Relaxed structures from a DFT study of the 180° domain wall on (11-20) in wurtzite Al0.833Lu0.167N

They can include metastable forms and reference structures, such as a clean host or a free molecule. Learned potentials proposed many of the starting structures, and made any amorphous part.

The alloy with the wall at one place (Al100Lu20N120), relaxed in r2SCAN+rVV10:
240
Lattice="10.0976 0 0 0 11.1091 0 -0.0426 2.8882 24.112" pbc="T T T"
N 0.414 10.298 0.631
N 2.77 3.112 0.725
Lu 4.974 3.122 0.756
N 7.788 3.083 0.83
Al 9.793 3.135 0.813
N 0.242 4.904 0.807
Al 9.859 8.593 0.779
N 2.952 8.656 0.82
Al 2.297 10.403 0.756
N 5.351 10.467 0.823
Al 2.19 4.92 0.894
Al 7.369 4.935 0.869
N 5.483 5.173 0.904
Al 4.835 8.657 0.854
Al 7.291 10.515 0.861
N 7.946 8.771 1.105
N 0.436 7.556 2.171
N 2.725 0.361 2.323
N 7.863 0.426 2.289
Lu 9.998 0.37 2.34
Al 2.265 2.245 2.346
Al 2.294 7.654 2.279
Al 4.673 0.293 2.351
Al 7.305 2.178 2.446
N 0.387 2.449 2.41
N 2.868 5.819 2.447
Al 9.845 5.822 2.38
Al 4.784 5.897 2.421
N 7.943 5.865 2.424
N 5.364 7.717 2.396
N 5.407 2.019 2.541
Al 7.274 7.673 2.478
N 2.759 8.673 3.834
N 5.414 4.865 3.89
Al 4.69 8.606 3.908
N 5.034 10.468 3.944
N 2.871 3.045 3.972
Al 4.791 3.059 3.968
N 7.936 3.107 4.008
Al 9.857 3.167 4.037
Al 2.266 4.863 4.007
Al 7.326 4.919 3.987
N 0.342 4.997 4.039
Lu 9.942 8.564 4.005
Al 2.348 10.544 4.019
N 7.794 8.471 4.076
Lu 7.217 10.529 4.073
N 0.448 10.601 4.206
N 5.289 7.537 5.401
N 5.392 2.169 5.503
Al 4.825 5.699 5.465
Al 4.711 11.504 5.508
Al 2.271 2.188 5.6
Al 7.337 2.23 5.617
N 0.381 2.251 5.624
N 2.936 5.558 5.619
N 7.901 5.81 5.593
Al 7.282 7.6 5.608
Al 9.799 5.808 5.662
Lu 2.37 7.629 5.694
N 2.822 11.451 5.678
Al 9.92 11.528 5.693
N 8.062 11.604 5.745
N 0.24 7.587 5.864
N 5.612 10.64 6.858
Al 4.79 3.106 7.037
N 5.499 4.831 6.954
N 2.861 3.061 7.224
N 7.975 3.13 7.164
Al 9.851 3.098 7.22
N 0.304 4.901 7.225
Al 2.198 4.851 7.216
Al 7.362 4.914 7.177
Lu 4.945 8.696 7.18
N 7.815 8.661 7.209
Al 7.444 10.585 7.18
Al 9.762 8.657 7.294
N 0.262 10.518 7.281
Al 2.177 10.552 7.304
N 2.799 8.79 7.457
N 5.475 2.294 8.509
Al 7.353 2.25 8.691
Lu 4.782 5.908 8.689
Lu 4.959 11.414 8.73
Al 2.249 2.142 8.787
N 0.31 2.18 8.808
N 2.568 5.917 8.777
N 7.915 5.899 8.763
Al 9.908 5.905 8.777
N 7.819 11.477 8.838
Al 9.812 11.487 8.824
Al 7.406 7.73 8.861
N 0.19 7.763 8.876
Al 2.126 7.766 8.877
N 2.743 11.458 8.86
N 5.52 7.834 9.001
N 7.447 3.243 10.293
Lu 5.218 3.088 10.432
Al 8.09 4.971 10.435
Al 0.482 3.133 10.471
N 2.418 3.108 10.463
N 10.028 4.949 10.46
Al 2.739 5.009 10.503
N 4.606 5.042 10.548
Al 0.334 8.714 10.526
N 2.245 8.68 10.527
N 7.507 8.661 10.513
Al 2.915 10.444 10.497
Al 7.978 10.466 10.484
N 9.891 10.536 10.451
Al 5.537 8.723 10.611
N 4.816 10.402 10.621
Lu 8.015 2.166 12.033
Al 8.072 7.746 12.05
N 7.269 11.277 12.015
Al 0.452 11.379 12.001
N 2.32 11.361 12.041
N 4.703 1.916 12.123
Al 2.81 2.097 12.093
N 0.09 2.18 12.093
Al 0.372 5.909 12.078
N 2.284 5.936 12.108
N 7.652 5.871 12.067
N 9.951 7.732 12.082
Al 2.863 7.793 12.076
N 4.731 7.965 12.114
Al 5.385 11.311 12.117
Lu 5.467 5.993 12.159
N 9.804 10.37 13.419
N 7.267 8.686 13.489
Al 7.917 10.438 13.544
Al 0.438 8.633 13.648
Al 2.938 10.523 13.639
N 2.416 3.128 13.715
Al 0.48 3.182 13.715
Al 8.062 4.939 13.719
Al 2.835 5.008 13.711
N 9.977 4.994 13.695
N 2.348 8.677 13.712
Al 5.375 8.72 13.684
Lu 5.267 3.051 13.826
N 7.423 3.178 13.801
N 4.855 10.522 13.75
N 4.675 5.073 13.874
N 2.292 11.544 15.071
N 7.525 11.421 15.238
Lu 0.159 11.463 15.21
N 9.843 2.457 15.308
N 7.308 5.695 15.293
Al 0.419 5.902 15.312
N 2.304 5.862 15.31
Al 2.925 7.664 15.257
N 4.927 7.718 15.268
N 10.001 7.744 15.261
Lu 7.854 7.751 15.308
Al 5.493 11.364 15.315
Al 2.879 2.183 15.36
Al 7.955 2.287 15.354
Al 5.4 5.866 15.357
N 4.792 2.002 15.643
N 4.904 10.351 16.747
N 2.252 8.39 16.842
Al 0.375 3.213 16.91
N 2.272 3.155 16.895
N 7.346 3.153 16.935
Al 7.954 4.946 16.903
Al 2.894 4.965 16.896
N 4.809 4.964 16.898
N 9.875 5.029 16.916
Al 0.39 8.551 16.929
Al 5.427 8.599 16.892
Lu 2.772 10.46 16.856
Al 7.996 10.528 16.944
Al 5.42 3.184 16.989
N 7.332 8.763 17.15
N 9.972 10.404 17.098
N 4.75 7.589 18.305
N 7.47 11.63 18.325
Al 2.874 7.628 18.412
Lu 5.318 11.596 18.446
Al 7.994 2.296 18.489
N 9.913 2.255 18.493
Al 2.863 2.355 18.537
N 2.288 5.82 18.521
Al 5.417 5.848 18.457
Al 0.38 5.871 18.525
N 7.35 5.874 18.468
N 9.907 7.69 18.526
N 4.734 2.536 18.583
Al 7.995 7.675 18.558
Al 0.45 11.532 18.566
N 2.368 11.648 18.627
N 2.37 8.751 19.895
Al 0.441 8.681 20.045
Al 0.375 3.161 20.093
N 2.27 3.158 20.123
Al 5.422 3.246 20.143
N 7.351 3.196 20.072
Al 2.899 4.941 20.103
Al 7.944 4.989 20.074
N 9.847 4.974 20.094
N 4.837 5.069 20.102
Lu 5.327 8.571 20.13
Lu 8.009 10.538 20.072
Al 2.826 10.617 20.148
N 7.49 8.447 20.172
N 0.06 10.562 20.151
N 4.729 10.613 20.25
N 7.205 11.742 21.609
N 2.196 5.661 21.687
Al 0.338 5.815 21.713
Al 5.474 5.844 21.711
N 7.405 5.835 21.705
Al 8.06 7.633 21.74
N 10.051 7.735 21.72
Al 5.349 11.593 21.688
N 9.872 13.34 21.653
Al 2.897 13.361 21.683
N 4.786 13.375 21.67
Al 7.947 13.431 21.666
Lu 2.701 7.726 21.803
Al 0.441 11.52 21.756
N 2.347 11.521 21.776
N 4.843 7.591 21.984
N 4.8 4.824 23.099
Al 0.401 3.14 23.205
N 2.323 3.135 23.244
Al 5.417 3.11 23.224
Al 2.889 4.896 23.231
N 7.412 8.508 23.241
N 9.848 10.584 23.224
N 7.348 3.156 23.265
Al 7.932 4.938 23.294
N 9.845 4.944 23.324
Al 5.473 8.711 23.311
Al 0.322 8.815 23.324
Al 2.962 10.606 23.315
N 4.988 10.581 23.29
Lu 7.658 10.622 23.343
N 2.236 8.922 23.507

The alloy with the wall at one place (Al100Lu20N120), relaxed in r2SCAN+rVV10:
240
Lattice="10.0976 0 0 0 11.1091 0 -0.0426 2.8882 24.112" pbc="T T T"
N 0.421 10.297 0.634
N 2.775 3.113 0.734
Lu 4.977 3.12 0.77
N 7.791 3.083 0.834
Al 9.797 3.135 0.817
N 0.248 4.904 0.812
Al 9.863 8.592 0.783
N 2.957 8.656 0.824
Al 2.304 10.404 0.761
N 5.355 10.468 0.831
Al 2.196 4.92 0.901
Al 7.371 4.934 0.873
N 5.484 5.172 0.911
Al 4.84 8.658 0.858
Al 7.294 10.515 0.864
N 7.951 8.771 1.108
N 0.441 7.554 2.174
N 2.732 0.361 2.33
N 7.869 0.427 2.288
Lu 10.003 0.371 2.34
Al 2.299 7.654 2.283
Al 4.679 0.292 2.363
Al 2.271 2.245 2.356
Al 7.309 2.177 2.449
N 0.394 2.448 2.411
Al 9.849 5.82 2.386
Al 4.787 5.896 2.43
N 7.946 5.863 2.426
N 5.369 7.716 2.399
N 2.872 5.819 2.457
Al 7.279 7.671 2.48
N 5.411 2.018 2.558
N 2.764 8.675 3.837
N 5.416 4.864 3.902
Al 4.696 8.605 3.911
N 2.876 3.046 3.984
Al 4.793 3.059 3.985
N 7.939 3.103 4.004
Al 9.861 3.164 4.035
Al 2.268 4.862 4.018
Al 7.33 4.917 3.987
N 0.345 4.993 4.045
Lu 9.949 8.56 4.008
Al 2.348 10.544 4.021
N 5.048 10.466 3.958
N 7.803 8.465 4.075
Lu 7.23 10.523 4.068
N 0.448 10.6 4.204
N 5.296 7.534 5.399
N 5.389 2.172 5.528
Al 4.822 5.699 5.477
Al 4.719 11.503 5.52
N 0.387 2.246 5.618
Al 2.28 2.19 5.614
Al 7.333 2.225 5.61
N 2.933 5.556 5.636
N 7.908 5.807 5.587
Al 7.29 7.595 5.605
Al 9.808 5.801 5.672
Lu 2.377 7.629 5.697
N 2.828 11.452 5.677
Al 9.916 11.523 5.693
N 8.056 11.599 5.745
N 0.247 7.578 5.864
N 5.602 10.661 6.898
N 5.49 4.845 6.975
Al 4.82 3.098 7.081
N 7.959 3.129 7.137
Al 9.832 3.094 7.193
Al 2.213 4.851 7.244
Al 7.36 4.914 7.161
Lu 4.964 8.697 7.176
N 7.812 8.658 7.202
Al 7.443 10.588 7.192
N 2.872 3.053 7.258
N 0.307 4.901 7.252
Al 9.777 8.643 7.292
N 0.259 10.497 7.263
Al 2.169 10.548 7.281
N 2.816 8.792 7.456
N 5.541 2.302 8.583
Al 7.407 2.24 8.709
Lu 4.834 5.879 8.742
N 7.895 5.932 8.736
Lu 4.874 11.434 8.739
N 0.259 2.148 8.767
Al 2.137 2.162 8.801
N 2.638 5.883 8.835
Al 9.83 5.904 8.8
Al 9.806 11.421 8.841
N 0.261 7.753 8.883
Al 2.172 7.771 8.909
Al 7.382 7.765 8.867
N 7.864 11.434 8.857
N 2.692 11.478 8.853
N 5.52 7.866 9.037
N 8.038 3.237 10.17
Al 9.913 3.146 10.346
N 2.483 3.116 10.441
Lu 4.694 3.05 10.369
N 5.602 4.902 10.411
N 0.199 5.018 10.445
Al 7.447 5.001 10.356
N 7.955 8.649 10.427
Al 7.31 10.44 10.438
N 0.33 10.483 10.388
Al 2.221 10.506 10.425
Al 2.084 4.993 10.46
N 2.823 8.667 10.478
Al 4.753 8.723 10.505
Al 9.831 8.661 10.474
N 5.426 10.447 10.565
N 7.974 11.25 11.939
Al 9.851 11.341 11.943
N 5.412 1.968 11.992
Al 2.121 2.12 12.038
Lu 7.595 2.196 11.988
N 2.684 5.868 12.029
Al 9.784 5.953 12.032
N 0.316 7.718 12.019
Al 2.238 7.707 12.016
Al 7.277 7.817 11.978
N 2.796 11.443 11.979
Al 4.779 11.377 12.029
N 0.154 2.154 12.065
Lu 4.906 5.943 12.088
N 7.815 5.947 12.055
N 5.362 7.964 12.052
N 9.913 10.337 13.515
N 7.324 8.777 13.585
Al 8.002 10.455 13.599
N 2.337 3.106 13.7
Al 0.353 3.215 13.73
Al 2.802 4.959 13.732
N 9.908 5.021 13.699
Al 0.457 8.623 13.688
N 2.394 8.653 13.692
Al 5.424 8.774 13.707
Al 2.904 10.504 13.653
N 4.836 10.55 13.728
Lu 5.242 3.017 13.828
Al 7.966 4.961 13.764
N 7.402 3.211 13.868
N 4.666 5.015 13.946
N 2.299 11.537 15.08
Al 2.942 7.656 15.243
N 7.53 11.449 15.245
Lu 0.181 11.49 15.245
N 9.823 2.478 15.332
N 7.288 5.723 15.336
Al 0.403 5.9 15.313
N 2.287 5.854 15.303
N 4.926 7.725 15.256
N 10.02 7.736 15.276
Lu 7.882 7.76 15.331
Al 5.497 11.371 15.299
Al 2.856 2.182 15.361
Al 7.942 2.302 15.38
Al 5.4 5.871 15.374
N 4.77 1.993 15.659
N 4.918 10.351 16.732
N 2.265 8.388 16.834
Al 0.369 3.226 16.927
N 2.266 3.159 16.898
Al 2.89 4.97 16.901
N 4.8 4.976 16.919
Al 7.946 4.954 16.925
N 9.868 5.038 16.927
Al 0.403 8.554 16.938
Al 5.434 8.598 16.889
Lu 2.788 10.457 16.862
Al 7.998 10.537 16.95
Al 5.408 3.194 16.995
N 7.333 3.165 16.962
N 9.975 10.404 17.111
N 7.337 8.772 17.163
N 4.755 7.597 18.308
N 7.471 11.637 18.331
Al 2.879 7.632 18.412
Lu 5.321 11.602 18.436
Al 7.991 2.304 18.504
N 9.912 2.259 18.503
Al 2.863 2.359 18.542
N 2.287 5.825 18.526
Al 0.379 5.877 18.534
Al 5.417 5.855 18.471
N 7.35 5.884 18.488
N 9.911 7.696 18.534
N 4.732 2.541 18.592
Al 7.998 7.682 18.569
Al 0.454 11.534 18.575
N 2.372 11.651 18.629
N 2.374 8.756 19.895
Al 0.376 3.165 20.101
N 2.271 3.161 20.129
N 7.352 3.201 20.086
Al 2.9 4.944 20.11
Al 7.945 4.994 20.087
N 9.848 4.978 20.103
N 4.836 5.073 20.113
Lu 5.332 8.578 20.134
Al 0.444 8.687 20.051
Lu 8.011 10.544 20.076
Al 5.422 3.25 20.151
N 7.494 8.454 20.183
N 0.063 10.566 20.159
Al 2.832 10.622 20.151
N 4.736 10.622 20.246
N 7.208 11.745 21.615
N 2.2 5.664 21.694
Al 0.341 5.818 21.721
Al 5.476 5.849 21.72
N 7.407 5.84 21.715
Al 8.063 7.636 21.748
N 10.056 7.738 21.727
Al 5.353 11.596 21.69
N 9.875 13.342 21.661
Al 2.9 13.364 21.689
N 4.788 13.378 21.678
Al 7.95 13.434 21.674
Lu 2.704 7.731 21.805
Al 0.445 11.523 21.763
N 2.352 11.523 21.781
N 4.845 7.597 21.987
N 4.804 4.828 23.109
Al 0.406 3.142 23.211
Al 5.42 3.113 23.232
Al 2.894 4.9 23.239
N 7.413 8.51 23.249
N 9.853 10.584 23.229
N 2.328 3.139 23.25
N 7.35 3.159 23.272
Al 7.935 4.939 23.3
N 9.848 4.945 23.33
Al 5.475 8.712 23.318
Al 0.328 8.816 23.331
Al 2.966 10.607 23.319
N 4.992 10.583 23.293
Lu 7.663 10.622 23.346
N 2.242 8.923 23.513

The alloy with the wall at one place (Al100Lu20N120), relaxed in r2SCAN+rVV10:
240
Lattice="10.0976 0 0 0 11.1091 0 -0.0426 2.8882 24.112" pbc="T T T"
N 0.42 10.296 0.635
N 2.772 3.11 0.735
Lu 4.974 3.117 0.771
N 7.789 3.081 0.838
Al 9.796 3.135 0.819
N 0.246 4.903 0.813
Al 9.862 8.591 0.782
N 2.954 8.654 0.824
Al 2.302 10.402 0.762
N 5.351 10.466 0.834
Al 2.194 4.918 0.902
Al 7.367 4.932 0.878
N 5.48 5.169 0.916
Al 4.836 8.655 0.86
Al 7.291 10.512 0.866
N 7.949 8.769 1.109
N 0.438 7.552 2.173
N 2.729 0.36 2.332
N 7.865 0.426 2.29
Lu 9.999 0.371 2.338
Al 2.296 7.653 2.284
Al 4.676 0.29 2.368
Al 2.268 2.244 2.358
N 0.391 2.448 2.413
Al 9.846 5.819 2.386
Al 4.783 5.895 2.433
N 7.943 5.861 2.429
N 5.364 7.715 2.403
Al 7.305 2.176 2.451
N 2.868 5.817 2.459
Al 7.274 7.669 2.48
N 5.407 2.018 2.562
N 2.759 8.675 3.84
N 5.41 4.865 3.907
Al 4.691 8.606 3.915
N 2.87 3.045 3.987
Al 4.787 3.059 3.989
N 7.933 3.102 4.007
Al 9.856 3.163 4.036
Al 2.263 4.862 4.02
Al 7.325 4.916 3.99
N 0.34 4.992 4.045
Lu 9.944 8.56 4.005
Al 2.341 10.544 4.023
N 5.046 10.467 3.965
N 7.797 8.464 4.076
Lu 7.228 10.522 4.069
N 0.441 10.601 4.202
N 5.288 7.537 5.407
N 5.382 2.172 5.534
Al 4.814 5.702 5.481
Al 4.713 11.502 5.528
N 0.38 2.245 5.619
Al 2.273 2.189 5.618
Al 7.326 2.225 5.611
N 2.925 5.558 5.638
N 7.901 5.807 5.589
Al 7.282 7.596 5.606
Al 9.803 5.801 5.671
Lu 2.372 7.632 5.703
N 2.821 11.451 5.679
Al 9.908 11.522 5.692
N 8.047 11.598 5.75
N 0.243 7.578 5.859
N 5.59 10.667 6.915
N 5.481 4.846 6.979
Al 4.808 3.1 7.085
N 7.952 3.13 7.136
Al 9.825 3.095 7.194
N 0.3 4.902 7.25
Al 2.208 4.852 7.245
Al 7.35 4.913 7.16
Lu 4.958 8.7 7.189
N 7.804 8.658 7.199
Al 7.433 10.588 7.197
N 2.861 3.053 7.263
Al 9.774 8.642 7.288
N 0.254 10.497 7.258
Al 2.166 10.55 7.285
N 2.811 8.793 7.466
N 5.528 2.321 8.597
Al 7.395 2.247 8.706
N 7.874 5.925 8.74
N 0.246 2.148 8.768
Al 2.126 2.163 8.812
N 2.645 5.88 8.838
Lu 4.839 5.88 8.754
Al 9.812 5.899 8.797
Lu 4.876 11.442 8.761
Al 9.798 11.424 8.832
N 0.266 7.743 8.871
Al 2.18 7.768 8.923
Al 7.372 7.763 8.861
N 7.852 11.439 8.866
N 2.694 11.481 8.855
N 5.511 7.869 9.053
N 8.014 3.235 10.172
Lu 4.673 3.069 10.379
Al 9.895 3.137 10.352
N 0.181 5.006 10.426
Al 2.059 4.991 10.444
Al 7.432 5.005 10.376
N 7.959 8.642 10.4
Al 9.833 8.659 10.442
Al 7.321 10.426 10.444
N 0.322 10.488 10.362
Al 2.221 10.508 10.423
N 2.463 3.115 10.454
N 5.574 4.94 10.466
N 2.829 8.657 10.507
Al 4.782 8.724 10.541
N 5.43 10.453 10.585
Lu 7.515 2.162 11.948
Al 9.843 11.323 11.947
N 5.392 1.952 11.99
N 2.607 5.874 12.04
Al 9.788 5.909 12.044
N 0.297 7.704 12.005
Al 7.331 7.805 11.988
N 7.992 11.214 11.989
N 2.815 11.44 11.994
N 0.13 2.158 12.087
Al 2.103 2.153 12.1
N 7.864 5.928 12.06
Lu 4.778 5.997 12.094
Al 2.184 7.743 12.073
N 5.462 7.995 12.116
Al 4.752 11.353 12.075
N 0.376 10.333 13.362
Al 9.826 8.626 13.535
N 7.937 8.746 13.461
Al 2.235 10.469 13.526
Al 7.312 10.479 13.54
N 2.705 3.104 13.65
Al 2.145 4.906 13.617
N 0.216 5 13.636
N 2.88 8.652 13.636
Lu 4.943 3.039 13.744
Al 9.737 3.231 13.692
Al 7.315 5.022 13.695
Al 4.808 8.755 13.68
N 5.395 10.543 13.677
N 7.769 3.222 13.793
N 5.424 5.06 13.809
N 2.257 11.549 15.061
Lu 0.065 11.451 15.18
Al 2.83 2.169 15.346
N 2.331 5.839 15.27
Al 0.383 5.931 15.328
Al 2.942 7.621 15.264
N 4.978 7.717 15.295
N 9.973 7.751 15.262
Al 5.512 11.402 15.341
N 7.564 11.448 15.277
Al 7.927 2.293 15.424
N 9.822 2.44 15.375
N 7.39 5.763 15.415
Al 5.474 5.894 15.421
Lu 7.788 7.807 15.354
N 4.812 2.014 15.635
N 4.876 10.362 16.718
N 2.251 8.374 16.821
Lu 2.741 10.463 16.819
Al 0.389 3.211 16.925
N 2.28 3.151 16.889
Al 2.892 4.962 16.879
N 4.801 4.971 16.895
N 9.907 5.027 16.937
Al 0.386 8.549 16.914
Al 5.416 8.622 16.918
Al 5.416 3.195 16.985
N 7.333 3.183 16.968
Al 7.996 4.961 16.952
Al 8.007 10.548 16.981
N 9.98 10.408 17.099
N 7.313 8.81 17.217
N 4.747 7.594 18.317
N 7.455 11.655 18.339
Al 2.872 7.632 18.41
Lu 5.298 11.596 18.437
Al 7.991 2.311 18.512
N 9.914 2.26 18.509
Al 2.866 2.357 18.536
N 2.298 5.82 18.518
Al 0.393 5.877 18.539
Al 5.417 5.852 18.469
N 7.353 5.885 18.503
N 9.91 7.694 18.528
N 4.736 2.541 18.585
Al 7.998 7.684 18.585
Al 0.458 11.537 18.567
N 2.378 11.646 18.618
N 2.367 8.753 19.892
Al 0.439 8.687 20.047
Al 0.378 3.164 20.103
N 2.273 3.158 20.125
Al 5.424 3.247 20.149
N 7.353 3.204 20.091
Al 2.903 4.942 20.106
Al 7.948 4.996 20.097
N 9.852 4.979 20.106
N 4.838 5.07 20.11
Lu 5.336 8.572 20.141
Lu 8.005 10.546 20.075
Al 2.828 10.617 20.144
N 7.498 8.453 20.2
N 0.06 10.567 20.151
N 4.733 10.614 20.25
N 7.207 11.744 21.617
N 2.201 5.662 21.692
Al 0.343 5.817 21.724
Al 5.475 5.845 21.721
N 7.407 5.838 21.724
N 10.057 7.737 21.729
Al 5.351 11.593 21.692
N 9.875 13.342 21.662
Al 2.899 13.361 21.687
N 4.788 13.375 21.676
Al 7.949 13.432 21.677
Al 8.065 7.634 21.76
Lu 2.701 7.73 21.803
Al 0.443 11.521 21.759
N 2.35 11.519 21.776
N 4.842 7.593 21.991
N 4.802 4.825 23.109
Al 0.405 3.14 23.212
N 2.327 3.136 23.249
Al 5.418 3.11 23.232
Al 2.893 4.897 23.238
N 9.852 10.583 23.227
N 7.348 3.156 23.275
Al 7.934 4.936 23.306
N 9.848 4.944 23.333
N 7.411 8.508 23.257
Al 5.473 8.709 23.322
Al 0.329 8.815 23.331
Al 2.964 10.605 23.318
N 4.99 10.581 23.295
Lu 7.662 10.619 23.347
N 2.242 8.921 23.514
